Relaxed structures: amorphous Nb0.6Ge0.4O2.3 on 4H-SiC

The learned potential PET-MAD made the insulator by melting and quenching. DFT then relaxed each cell, the stacks only partly.

A periodic stack with two interfaces, and hydrogen caps where the channel is cut (C120Ge12H24Nb18O81Si120), relaxed in r2SCAN:
375
Lattice="9.2284 5.328 0 -9.2284 5.328 0 0 0 47.8215" pbc="T T T"
Si -4.612 2.662 0.015
Si 4.625 2.687 0.026
Si 3.09 5.314 0.035
Si 1.535 7.973 0.002
Si 6.158 5.332 0.068
Si -1.532 7.976 0.054
Si 0.012 10.627 0.058
C -1.516 4.408 0.512
C -0.006 1.753 0.638
C -4.607 4.449 0.587
C 1.55 4.399 0.593
C -6.137 7.097 0.598
C -3.075 7.087 0.622
C -0.002 7.09 0.628
C 3.078 7.095 0.633
C 1.553 9.744 0.637
C 4.621 4.447 0.656
C 6.141 7.097 0.653
C -1.533 9.753 0.651
Si -0.002 1.775 2.512
Si -4.613 4.445 2.496
Si -1.531 4.431 2.466
Si 1.538 4.428 2.497
Si 4.613 4.444 2.533
Si -6.149 7.102 2.502
Si -3.077 7.096 2.512
Si -0.001 7.1 2.513
Si 3.077 7.103 2.516
Si 6.151 7.103 2.523
Si -1.535 9.766 2.532
Si 1.543 9.761 2.519
C -1.538 0.888 3.142
C 1.538 0.888 3.142
C -6.152 3.552 3.142
C -3.076 3.552 3.142
C 0 3.552 3.142
C 3.076 3.552 3.142
C 6.152 3.552 3.142
C -4.614 6.216 3.142
C -1.538 6.216 3.142
C 1.538 6.216 3.142
C 4.614 6.216 3.142
C 0 8.88 3.142
Si -1.538 0.888 5.036
Si 1.538 0.888 5.036
Si -6.152 3.552 5.036
Si -3.076 3.552 5.036
Si 0 3.552 5.036
Si 3.076 3.552 5.036
Si 6.152 3.552 5.036
Si -4.614 6.216 5.036
Si -1.538 6.216 5.036
Si 1.538 6.216 5.036
Si 4.614 6.216 5.036
Si 0 8.88 5.036
C -3.076 1.776 5.666
C 0 1.776 5.666
C 3.076 1.776 5.666
C -7.69 4.44 5.666
C -4.614 4.44 5.666
C -1.538 4.44 5.666
C 1.538 4.44 5.666
C 4.614 4.44 5.666
C 7.69 4.44 5.666
C -3.076 7.104 5.666
C 0 7.104 5.666
C 3.076 7.104 5.666
Si -3.076 1.776 7.554
Si 0 1.776 7.554
Si 3.076 1.776 7.554
Si -7.69 4.44 7.554
Si -4.614 4.44 7.554
Si -1.538 4.44 7.554
Si 1.538 4.44 7.554
Si 4.614 4.44 7.554
Si 7.69 4.44 7.554
Si -3.076 7.104 7.554
Si 0 7.104 7.554
Si 3.076 7.104 7.554
C 0 0 8.178
C -4.614 2.664 8.178
C -1.538 2.664 8.178
C 1.538 2.664 8.178
C 4.614 2.664 8.178
C -6.152 5.328 8.178
C -3.076 5.328 8.178
C 0 5.328 8.178
C 3.076 5.328 8.178
C 6.152 5.328 8.178
C -1.538 7.992 8.178
C 1.538 7.992 8.178
Si 0 0 10.071
Si -4.614 2.664 10.071
Si -1.538 2.664 10.071
Si 1.538 2.664 10.071
Si 4.614 2.664 10.071
Si -6.152 5.328 10.071
Si -3.076 5.328 10.071
Si 0 5.328 10.071
Si 3.076 5.328 10.071
Si 6.152 5.328 10.071
Si -1.538 7.992 10.071
Si 1.538 7.992 10.071
C -3.076 1.776 10.702
C 0 1.776 10.702
C 3.076 1.776 10.702
C -7.69 4.44 10.702
C -4.614 4.44 10.702
C -1.538 4.44 10.702
C 1.538 4.44 10.702
C 4.614 4.44 10.702
C 7.69 4.44 10.702
C -3.076 7.104 10.702
C 0 7.104 10.702
C 3.076 7.104 10.702
H -3.076 1.776 11.772
H 0 1.776 11.772
H 3.076 1.776 11.772
H -7.69 4.44 11.772
H -4.614 4.44 11.772
H -1.538 4.44 11.772
H 1.538 4.44 11.772
H 4.614 4.44 11.772
H 7.69 4.44 11.772
H -3.076 7.104 11.772
H 0 7.104 11.772
H 3.076 7.104 11.772
H -3.076 1.776 15.632
H 0 1.776 15.632
H 3.076 1.776 15.632
H -7.69 4.44 15.632
H -4.614 4.44 15.632
H -1.538 4.44 15.632
H 1.538 4.44 15.632
H 4.614 4.44 15.632
H 7.69 4.44 15.632
H -3.076 7.104 15.632
H 0 7.104 15.632
H 3.076 7.104 15.632
C -3.076 1.776 16.702
C 0 1.776 16.702
C 3.076 1.776 16.702
C -7.69 4.44 16.702
C -4.614 4.44 16.702
C -1.538 4.44 16.702
C 1.538 4.44 16.702
C 4.614 4.44 16.702
C 7.69 4.44 16.702
C -3.076 7.104 16.702
C 0 7.104 16.702
C 3.076 7.104 16.702
Si 0 0 17.333
Si -4.614 2.664 17.333
Si -1.538 2.664 17.333
Si 1.538 2.664 17.333
Si 4.614 2.664 17.333
Si -6.152 5.328 17.333
Si -3.076 5.328 17.333
Si 0 5.328 17.333
Si 3.076 5.328 17.333
Si 6.152 5.328 17.333
Si -1.538 7.992 17.333
Si 1.538 7.992 17.333
C 0 0 19.227
C -4.614 2.664 19.227
C -1.538 2.664 19.227
C 1.538 2.664 19.227
C 4.614 2.664 19.227
C -6.152 5.328 19.227
C -3.076 5.328 19.227
C 0 5.328 19.227
C 3.076 5.328 19.227
C 6.152 5.328 19.227
C -1.538 7.992 19.227
C 1.538 7.992 19.227
Si -3.076 1.776 19.85
Si 0 1.776 19.85
Si 3.076 1.776 19.85
Si -7.69 4.44 19.85
Si -4.614 4.44 19.85
Si -1.538 4.44 19.85
Si 1.538 4.44 19.85
Si 4.614 4.44 19.85
Si 7.69 4.44 19.85
Si -3.076 7.104 19.85
Si 0 7.104 19.85
Si 3.076 7.104 19.85
C -3.076 1.776 21.738
C 0 1.776 21.738
C 3.076 1.776 21.738
C -7.69 4.44 21.738
C -4.614 4.44 21.738
C -1.538 4.44 21.738
C 1.538 4.44 21.738
C 4.614 4.44 21.738
C 7.69 4.44 21.738
C -3.076 7.104 21.738
C 0 7.104 21.738
C 3.076 7.104 21.738
Si -1.538 0.888 22.369
Si 1.538 0.888 22.369
Si -6.152 3.552 22.369
Si -3.076 3.552 22.369
Si 0 3.552 22.369
Si 3.076 3.552 22.369
Si 6.152 3.552 22.369
Si -4.614 6.216 22.369
Si -1.538 6.216 22.369
Si 1.538 6.216 22.369
Si 4.614 6.216 22.369
Si 0 8.88 22.369
C -1.538 0.888 24.262
C 1.538 0.888 24.262
C -6.152 3.552 24.262
C -3.076 3.552 24.262
C 0 3.552 24.262
C 3.076 3.552 24.262
C 6.152 3.552 24.262
C -4.614 6.216 24.262
C -1.538 6.216 24.262
C 1.538 6.216 24.262
C 4.614 6.216 24.262
C 0 8.88 24.262
Si -3.076 1.776 24.877
Si -0.01 1.78 24.899
Si 3.082 1.781 24.898
Si -7.692 4.446 24.881
Si -4.621 4.445 24.891
Si -1.534 4.438 24.916
Si 1.534 4.44 24.887
Si 4.619 4.436 24.898
Si -3.068 7.103 24.896
Si -0.006 7.107 24.878
Si 3.071 7.098 24.881
Si -1.538 9.767 24.916
C -3.095 1.787 26.742
C -0.006 7.127 26.738
C -0.028 1.794 26.794
C 3.09 1.802 26.791
C -1.53 4.441 26.843
C 4.629 4.436 26.79
C -7.695 4.465 26.758
C -4.64 4.454 26.804
C 1.526 4.452 26.77
C -3.053 7.098 26.784
C 3.054 7.094 26.779
C 7.684 4.447 26.854
Si 1.518 8.018 27.336
Si 4.586 7.99 27.32
Si -0.001 0.019 27.414
Si 1.527 2.693 27.366
Si -3.082 5.319 27.401
Si 3.076 5.298 27.384
Si -6.178 5.359 27.419
Si 0.019 5.375 27.433
Si 6.137 5.358 27.434
Si -4.572 7.994 27.433
Si -1.515 7.984 27.447
Si -1.585 2.659 27.46
O 1.504 2.613 29.01
O 3.103 5.15 28.984
O 0.123 5.601 29.028
O 4.562 7.943 28.99
O 1.409 8.074 28.978
O 0.114 0.112 29.066
O -1.88 2.566 29.1
O -3.177 5.313 29.055
O -6.326 5.463 29.075
O 6.089 5.537 29.063
O -4.344 7.907 29.068
O -1.44 7.87 29.122
Ge 1.494 0.996 29.714
Nb 5.812 7.187 30.105
Nb -3.111 6.85 30.156
Nb 0.354 7.181 30.261
Ge 3.137 5.229 30.701
O 1.724 6.193 31.095
O 4.591 6.025 31.167
O -1.291 6.276 31.179
O 1.359 1.314 31.407
O 2.976 3.711 31.54
O -3.649 2.985 31.649
O -3.98 6.619 31.606
O 0.381 8.357 31.792
O 0.079 3.87 31.945
Ge 1.538 2.93 32.119
Ge -0.719 5.303 32.567
Ge -4.617 2.969 33.123
O 2.888 7.87 33.109
O 6.95 4.63 33.538
O -2.037 4.693 33.489
O 0.261 6.357 33.535
Nb 1.111 8.112 33.615
O 1.752 2.441 33.791
O -4.762 4.587 33.771
O -0.984 1.575 34.148
O 0.942 10.005 34.083
O 5.346 7.179 34.227
Ge -3.341 5.35 34.438
Nb 0.675 1.148 34.656
Nb 6.528 5.771 34.745
O -3.406 7.057 34.67
O 0.983 7.775 35.526
O 5.247 4.573 35.708
O -3.079 4.653 36.022
Nb -3.494 8.206 36.224
O -1.555 8.394 36.279
O 7.541 5.888 36.447
O 0.698 1.518 36.469
O -5.131 7.287 36.82
O -5.565 4.12 37.094
Nb 0.081 7.976 37.217
Nb -0.879 1.699 37.743
Nb -3.738 4.102 37.702
O -2.502 2.669 37.825
O 1.878 7.596 38.12
O -3.347 8.196 38.167
O 0.38 9.643 38.198
O -0.84 6.801 38.287
O 0.093 3.262 38.423
O -3.31 5.597 38.629
Nb -5.245 7.346 38.742
Nb -6.477 3.775 38.762
O -6.279 5.829 39
O 2.848 3.484 39.07
O -0.951 0.821 39.38
O -4.841 3.316 39.365
Ge 1.209 3.559 39.722
Nb -2.316 7.135 39.712
Ge -0.212 9.964 39.933
O -1.436 8.737 40.177
O -4.101 7.329 40.339
O 1.422 9.211 40.567
O 1.197 2.109 40.738
O 0.895 4.959 40.722
O -1.6 6.031 41.018
O 9.01 5.222 41.739
Nb -0.175 5.51 42.281
Ge 0.825 9.129 42.33
Nb 0.343 1.852 42.415
O -0.462 3.464 42.351
O 0.219 7.523 42.502
O 1.844 1.862 43.496
O 1.274 5.365 43.576
O -7.695 4.503 43.739
O -1.483 5.354 43.678
O -4.315 4.365 43.859
O 6.008 7.131 43.944
O -3.377 7.149 43.95
O -0.466 1.166 44.13
O 6.944 4.627 44.053
O 3.155 7.294 44.052
Ge -3.059 5.456 44.387
Ge -4.582 2.734 44.494
Ge 7.173 6.306 44.971
Nb -7.8 6.036 45.073
Nb 1.833 6.275 45.116
Nb -2.983 8.6 45.075
O -3.027 5.39 46.13
O -1.65 2.316 46.154
O 1.48 2.322 46.165
O -4.587 2.717 46.23
O 4.746 2.901 46.223
O 6.212 5.265 46.229
O -6.36 5.362 46.152
O 3.074 5.359 46.189
O 0.337 5.485 46.157
O 1.53 7.872 46.186
O -1.617 8.032 46.203
O 0.059 10.603 46.235
Si -1.553 2.583 47.758
Si 1.527 2.607 47.791
Si -6.16 5.316 47.804
Si -3.06 5.319 47.758
Si 0.045 5.326 47.758

A periodic stack with two interfaces, and hydrogen caps where the channel is cut (C120Ge12H24Nb18O81Si120), relaxed in r2SCAN:
375
Lattice="9.2284 5.328 0 -9.2284 5.328 0 0 0 50.3349" pbc="T T T"
Si -6.154 5.312 0.012
Si 3.109 5.301 -0.001
Si -3.065 5.316 0.051
Si 0.008 5.34 0.059
Si -4.579 7.967 0.089
Si -1.541 7.989 0.092
C 0.015 1.78 0.527
C -3.059 1.779 0.585
C -7.703 4.45 0.624
C -4.608 4.416 0.61
C 1.551 4.441 0.603
C 4.631 4.425 0.641
C 7.677 4.459 0.588
C -6.134 7.09 0.644
C 0.025 7.116 0.61
C 3.088 7.079 0.604
C -1.521 4.443 0.67
C -3.066 7.082 0.684
Si -3.073 1.775 2.495
Si 0.004 1.774 2.48
Si -4.613 4.431 2.51
Si -1.536 4.439 2.536
Si 1.542 4.441 2.514
Si 4.62 4.441 2.52
Si 7.686 4.449 2.497
Si -6.151 7.099 2.526
Si -3.077 7.097 2.549
Si 0.01 7.107 2.512
Si 3.078 7.098 2.5
Si 1.532 9.769 2.501
C -1.538 0.888 3.142
C 1.538 0.888 3.142
C -6.152 3.552 3.142
C -3.076 3.552 3.142
C 0 3.552 3.142
C 3.076 3.552 3.142
C 6.152 3.552 3.142
C -4.614 6.216 3.142
C -1.538 6.216 3.142
C 1.538 6.216 3.142
C 4.614 6.216 3.142
C 0 8.88 3.142
Si -1.538 0.888 5.036
Si 1.538 0.888 5.036
Si -6.152 3.552 5.036
Si -3.076 3.552 5.036
Si 0 3.552 5.036
Si 3.076 3.552 5.036
Si 6.152 3.552 5.036
Si -4.614 6.216 5.036
Si -1.538 6.216 5.036
Si 1.538 6.216 5.036
Si 4.614 6.216 5.036
Si 0 8.88 5.036
C -3.076 1.776 5.666
C 0 1.776 5.666
C 3.076 1.776 5.666
C -7.69 4.44 5.666
C -4.614 4.44 5.666
C -1.538 4.44 5.666
C 1.538 4.44 5.666
C 4.614 4.44 5.666
C 7.69 4.44 5.666
C -3.076 7.104 5.666
C 0 7.104 5.666
C 3.076 7.104 5.666
Si -3.076 1.776 7.554
Si 0 1.776 7.554
Si 3.076 1.776 7.554
Si -7.69 4.44 7.554
Si -4.614 4.44 7.554
Si -1.538 4.44 7.554
Si 1.538 4.44 7.554
Si 4.614 4.44 7.554
Si 7.69 4.44 7.554
Si -3.076 7.104 7.554
Si 0 7.104 7.554
Si 3.076 7.104 7.554
C 0 0 8.178
C -4.614 2.664 8.178
C -1.538 2.664 8.178
C 1.538 2.664 8.178
C 4.614 2.664 8.178
C -6.152 5.328 8.178
C -3.076 5.328 8.178
C 0 5.328 8.178
C 3.076 5.328 8.178
C 6.152 5.328 8.178
C -1.538 7.992 8.178
C 1.538 7.992 8.178
Si 0 0 10.071
Si -4.614 2.664 10.071
Si -1.538 2.664 10.071
Si 1.538 2.664 10.071
Si 4.614 2.664 10.071
Si -6.152 5.328 10.071
Si -3.076 5.328 10.071
Si 0 5.328 10.071
Si 3.076 5.328 10.071
Si 6.152 5.328 10.071
Si -1.538 7.992 10.071
Si 1.538 7.992 10.071
C -3.076 1.776 10.702
C 0 1.776 10.702
C 3.076 1.776 10.702
C -7.69 4.44 10.702
C -4.614 4.44 10.702
C -1.538 4.44 10.702
C 1.538 4.44 10.702
C 4.614 4.44 10.702
C 7.69 4.44 10.702
C -3.076 7.104 10.702
C 0 7.104 10.702
C 3.076 7.104 10.702
H -3.076 1.776 11.772
H 0 1.776 11.772
H 3.076 1.776 11.772
H -7.69 4.44 11.772
H -4.614 4.44 11.772
H -1.538 4.44 11.772
H 1.538 4.44 11.772
H 4.614 4.44 11.772
H 7.69 4.44 11.772
H -3.076 7.104 11.772
H 0 7.104 11.772
H 3.076 7.104 11.772
H -3.076 1.776 15.632
H 0 1.776 15.632
H 3.076 1.776 15.632
H -7.69 4.44 15.632
H -4.614 4.44 15.632
H -1.538 4.44 15.632
H 1.538 4.44 15.632
H 4.614 4.44 15.632
H 7.69 4.44 15.632
H -3.076 7.104 15.632
H 0 7.104 15.632
H 3.076 7.104 15.632
C -3.076 1.776 16.702
C 0 1.776 16.702
C 3.076 1.776 16.702
C -7.69 4.44 16.702
C -4.614 4.44 16.702
C -1.538 4.44 16.702
C 1.538 4.44 16.702
C 4.614 4.44 16.702
C 7.69 4.44 16.702
C -3.076 7.104 16.702
C 0 7.104 16.702
C 3.076 7.104 16.702
Si 0 0 17.333
Si -4.614 2.664 17.333
Si -1.538 2.664 17.333
Si 1.538 2.664 17.333
Si 4.614 2.664 17.333
Si -6.152 5.328 17.333
Si -3.076 5.328 17.333
Si 0 5.328 17.333
Si 3.076 5.328 17.333
Si 6.152 5.328 17.333
Si -1.538 7.992 17.333
Si 1.538 7.992 17.333
C 0 0 19.227
C -4.614 2.664 19.227
C -1.538 2.664 19.227
C 1.538 2.664 19.227
C 4.614 2.664 19.227
C -6.152 5.328 19.227
C -3.076 5.328 19.227
C 0 5.328 19.227
C 3.076 5.328 19.227
C 6.152 5.328 19.227
C -1.538 7.992 19.227
C 1.538 7.992 19.227
Si -3.076 1.776 19.85
Si 0 1.776 19.85
Si 3.076 1.776 19.85
Si -7.69 4.44 19.85
Si -4.614 4.44 19.85
Si -1.538 4.44 19.85
Si 1.538 4.44 19.85
Si 4.614 4.44 19.85
Si 7.69 4.44 19.85
Si -3.076 7.104 19.85
Si 0 7.104 19.85
Si 3.076 7.104 19.85
C -3.076 1.776 21.738
C 0 1.776 21.738
C 3.076 1.776 21.738
C -7.69 4.44 21.738
C -4.614 4.44 21.738
C -1.538 4.44 21.738
C 1.538 4.44 21.738
C 4.614 4.44 21.738
C 7.69 4.44 21.738
C -3.076 7.104 21.738
C 0 7.104 21.738
C 3.076 7.104 21.738
Si -1.538 0.888 22.369
Si 1.538 0.888 22.369
Si -6.152 3.552 22.369
Si -3.076 3.552 22.369
Si 0 3.552 22.369
Si 3.076 3.552 22.369
Si 6.152 3.552 22.369
Si -4.614 6.216 22.369
Si -1.538 6.216 22.369
Si 1.538 6.216 22.369
Si 4.614 6.216 22.369
Si 0 8.88 22.369
C -1.538 0.888 24.262
C 1.538 0.888 24.262
C -6.152 3.552 24.262
C -3.076 3.552 24.262
C 0 3.552 24.262
C 3.076 3.552 24.262
C 6.152 3.552 24.262
C -4.614 6.216 24.262
C -1.538 6.216 24.262
C 1.538 6.216 24.262
C 4.614 6.216 24.262
C 0 8.88 24.262
Si -0.002 1.778 24.898
Si -4.608 4.44 24.907
Si -1.54 4.427 24.906
Si 1.529 4.439 24.892
Si 4.609 4.449 24.895
Si -6.148 7.099 24.895
Si -3.08 7.103 24.878
Si 0.001 7.107 24.885
Si 3.077 7.107 24.899
Si 6.144 7.104 24.91
Si -1.538 9.765 24.885
Si 1.534 9.765 24.903
C -3.086 7.11 26.744
C -0.005 1.778 26.788
C -4.599 4.45 26.788
C -1.547 4.408 26.813
C 1.508 4.435 26.794
C 4.582 4.463 26.798
C -6.146 7.101 26.801
C -0.006 7.109 26.772
C 3.065 7.115 26.774
C 6.125 7.098 26.804
C -1.548 9.761 26.761
C 1.521 9.769 26.805
Si 1.54 2.65 27.382
Si 4.621 2.681 27.367
Si -6.141 5.309 27.402
Si -3.067 5.343 27.419
Si -0.038 5.337 27.381
Si 6.145 5.324 27.385
Si 9.204 5.333 27.417
Si 3.027 5.355 27.402
Si -1.551 7.986 27.364
Si 1.536 7.992 27.406
Si -1.566 2.614 27.454
Si -4.637 2.683 27.489
O 1.646 2.624 29.042
O 4.76 2.83 29.012
O -6.18 5.209 29.023
O 6.283 5.214 29.041
O -2.904 5.449 29.034
O 2.777 5.426 29.032
O 9.093 5.401 29.04
O -0.106 5.52 29.046
O -1.631 7.884 29.021
O -1.617 2.406 29.099
O -4.763 2.774 29.081
O 1.579 7.943 29.079
Ge -1.389 0.868 30.055
Ge -1.601 6.134 30.099
Nb -3.167 8.761 30.246
Nb -6.264 3.793 30.347
Nb 1.576 6.213 30.325
Nb 1.406 2.649 30.887
O 7.492 4.693 31.081
O -2.713 7.171 31.131
O -0.151 1.729 31.225
O 1.32 4.481 31.239
O -1.714 4.593 31.154
O -0.177 6.834 31.201
O -7.365 4.674 31.327
O 2.704 7.223 31.275
O -4.634 4.083 31.502
O 6.475 6.873 31.52
O 5.004 4.018 31.7
Nb -2.977 3.435 31.766
O 2.79 2.395 32.091
Nb 6.521 5.139 32.872
Nb -0.48 7.475 33.221
O 1.045 8.171 33.333
O -1.909 8.886 33.322
Nb 3.702 3.63 33.4
O -2.77 3.465 33.673
O -0.366 5.575 33.717
O 4.894 5.182 33.812
O 7.443 6.19 34.172
O 2.178 4.325 34.405
O -4.796 7.802 34.399
Ge -1.814 2.479 34.743
Ge 0.521 4.566 34.804
O -0.16 2.951 34.88
O -0.725 7.742 35.296
O -2.56 2.488 36.38
O 0.098 5.195 36.437
Ge -0.974 6.567 36.466
O -2.77 6.257 36.733
Nb -3.206 2.336 38.11
Ge -2.881 7.188 38.199
O -1.055 7.227 38.236
O 4.239 7.759 38.203
O 5.802 3.519 38.362
O 1.468 7.242 38.885
O 6.528 6.109 39.038
O -2.696 3.789 39.185
O -3.586 6.481 39.617
Ge 6.472 4.481 39.669
Nb 3.018 7.931 39.927
Nb 0.049 7.765 40.017
O -1.132 9.278 40.012
O -5.248 4.266 40.267
Ge -3.64 4.859 40.261
O 3.727 6.662 40.812
O 1.422 8.511 41.008
O -0.693 6.444 41.12
O 5.581 4.362 41.179
O -2.963 4.936 41.854
Ge -1.823 6.122 42.463
O -2.48 7.667 42.908
Nb 5.595 3.927 43.015
O 4.154 2.57 43.557
O -0.961 5.333 43.734
O 4.187 4.975 43.761
O 6.889 5.049 43.835
O -1.556 2.46 43.928
O 1.227 3.679 43.946
Ge -0.495 3.786 44.393
Nb 3.018 3.611 44.588
Ge 7.243 6.391 44.944
O -0.57 0.934 45.94
O 5.842 6.548 45.991
O 2.582 2.417 46.052
O -0.625 3.918 46.127
O 3.381 4.771 46.264
O 5.094 2.97 46.355
O -7.732 4.51 46.364
O -1.323 9.058 46.426
O -4.787 4.428 46.464
O -1.969 6.203 46.528
O 3.235 7.349 46.574
Ge -0.083 10.228 46.934
Nb -2.531 7.824 47.163
Nb -6.185 3.897 47.339
Nb 4.502 6.316 47.326
Nb 3.329 3.279 47.551
Nb -1.459 4.61 47.686
O 9.116 5.339 48.62
O 5.897 5.444 48.624
O 4.545 7.861 48.647
O 1.888 2.776 48.694
O -1.586 2.959 48.663
O 3.244 5.138 48.656
O -6.116 5.278 48.73
O -2.938 5.327 48.744
O -0.077 5.287 48.709
O 1.7 8.14 48.681
O -4.498 7.936 48.753
O -1.654 7.948 48.812
Si -1.539 2.694 50.311
Si 1.591 2.663 50.327
Si 6.125 5.338 50.252
Si 1.571 8.016 50.264
Si 4.617 7.965 50.314
Si -0.003 10.635 50.26
